Relaxed structures: Pm-3m LaCd(111) on P63/mmc Mg(0001)

1 cell of LaCd(111) on 3 of Mg(0001), with [1-10] along [1-100]; the film is strained by −1.5% and −1.5% in the plane and +1.5% along its normal. The learned potential PET-MAD placed the film on the substrate, for up to three pairs of terminations. DFT then relaxed up to 6 Å on each side of the interface, with the rest of the substrate held and the rest of the film rigid, and the same atoms of each slab alone.

The interface (6 Cd, 6 La and 15 Mg atoms), relaxed in r2SCAN+rVV10:
27
Lattice="0 5.4417 0 -4.7126 -2.7208 0 0 0 38.4" pbc="T T F"
Mg -3.142 -1.814 6.819
Mg -1.571 0.907 6.819
Mg 0 3.628 6.819
Mg -4.711 -0.908 9.435
Mg -3.14 1.813 9.435
Mg -1.57 4.534 9.435
Mg -3.142 -1.814 12.032
Mg -1.571 0.907 12.032
Mg 0 3.628 12.032
Mg -3.153 1.806 14.618
Mg -0.005 1.814 14.593
Mg -1.575 4.529 14.584
Mg -4.698 0.916 17.194
Mg -1.587 0.881 17.174
Mg -3.114 3.593 17.181
Cd -0.011 1.787 19.452
La -1.585 4.5 20.272
Cd -3.159 1.771 21.348
La -0.023 1.766 22.716
Cd -1.6 4.479 23.77
La -3.171 1.76 24.893
Cd -0.029 1.76 26.036
La -1.604 4.481 27.132
Cd -3.172 1.765 28.33
La -0.031 1.762 29.449
Cd -1.599 4.482 30.52
La -3.172 1.76 31.583

The strained slab of Pm-3m LaCd(111) alone (6 Cd and 6 La atoms), relaxed in r2SCAN+rVV10:
12
Lattice="0 5.4417 0 -4.7126 -2.7208 0 0 0 25.6" pbc="T T F"
Cd -0.04 1.732 6.74
La -1.617 4.444 7.606
Cd -3.183 1.732 8.595
La -0.029 1.755 9.928
Cd -1.601 4.476 10.96
La -3.175 1.754 12.126
Cd -0.033 1.754 13.27
La -1.608 4.475 14.365
Cd -3.177 1.759 15.564
La -0.035 1.756 16.682
Cd -1.603 4.475 17.753
La -3.176 1.754 18.817

The interface (6 Cd, 6 La and 15 Mg atoms), relaxed in r2SCAN+rVV10:
27
Lattice="0 5.4417 0 -4.7126 -2.7208 0 0 0 38.4" pbc="T T F"
Mg -3.142 -1.814 6.674
Mg -1.571 0.907 6.674
Mg 0 3.628 6.674
Mg -4.711 -0.908 9.29
Mg -3.14 1.813 9.29
Mg -1.57 4.534 9.29
Mg -3.142 -1.814 11.887
Mg -1.571 0.907 11.887
Mg 0 3.628 11.887
Mg -4.64 -0.86 14.463
Mg -3.228 1.863 14.464
Mg -1.574 4.45 14.469
Mg -1.577 0.919 16.683
Mg -3.145 -1.8 17.552
Mg -0.004 3.641 17.796
La -1.584 0.92 19.77
Cd -3.159 -1.797 20.67
La -0.016 3.663 21.908
Cd -1.582 0.96 23.091
La -3.151 -1.756 24.071
Cd -0.012 3.681 25.271
La -1.583 0.96 26.415
Cd -3.153 -1.756 27.543
La -0.015 3.683 28.609
Cd -1.583 0.964 29.987
La -3.155 -1.758 30.908
Cd -0.011 3.681 31.778

The strained slab of Pm-3m LaCd(111) alone (6 Cd and 6 La atoms), relaxed in r2SCAN+rVV10:
12
Lattice="0 5.4417 0 -4.7126 -2.7208 0 0 0 25.6" pbc="T T F"
La -1.613 0.935 6.799
Cd -3.183 -1.784 7.747
La -0.019 3.7 8.941
Cd -1.585 0.991 10.069
La -3.16 -1.736 11.167
Cd -0.021 3.704 12.319
La -1.592 0.983 13.463
Cd -3.163 -1.734 14.591
La -0.024 3.705 15.657
Cd -1.593 0.987 17.035
La -3.164 -1.736 17.957
Cd -0.021 3.703 18.826
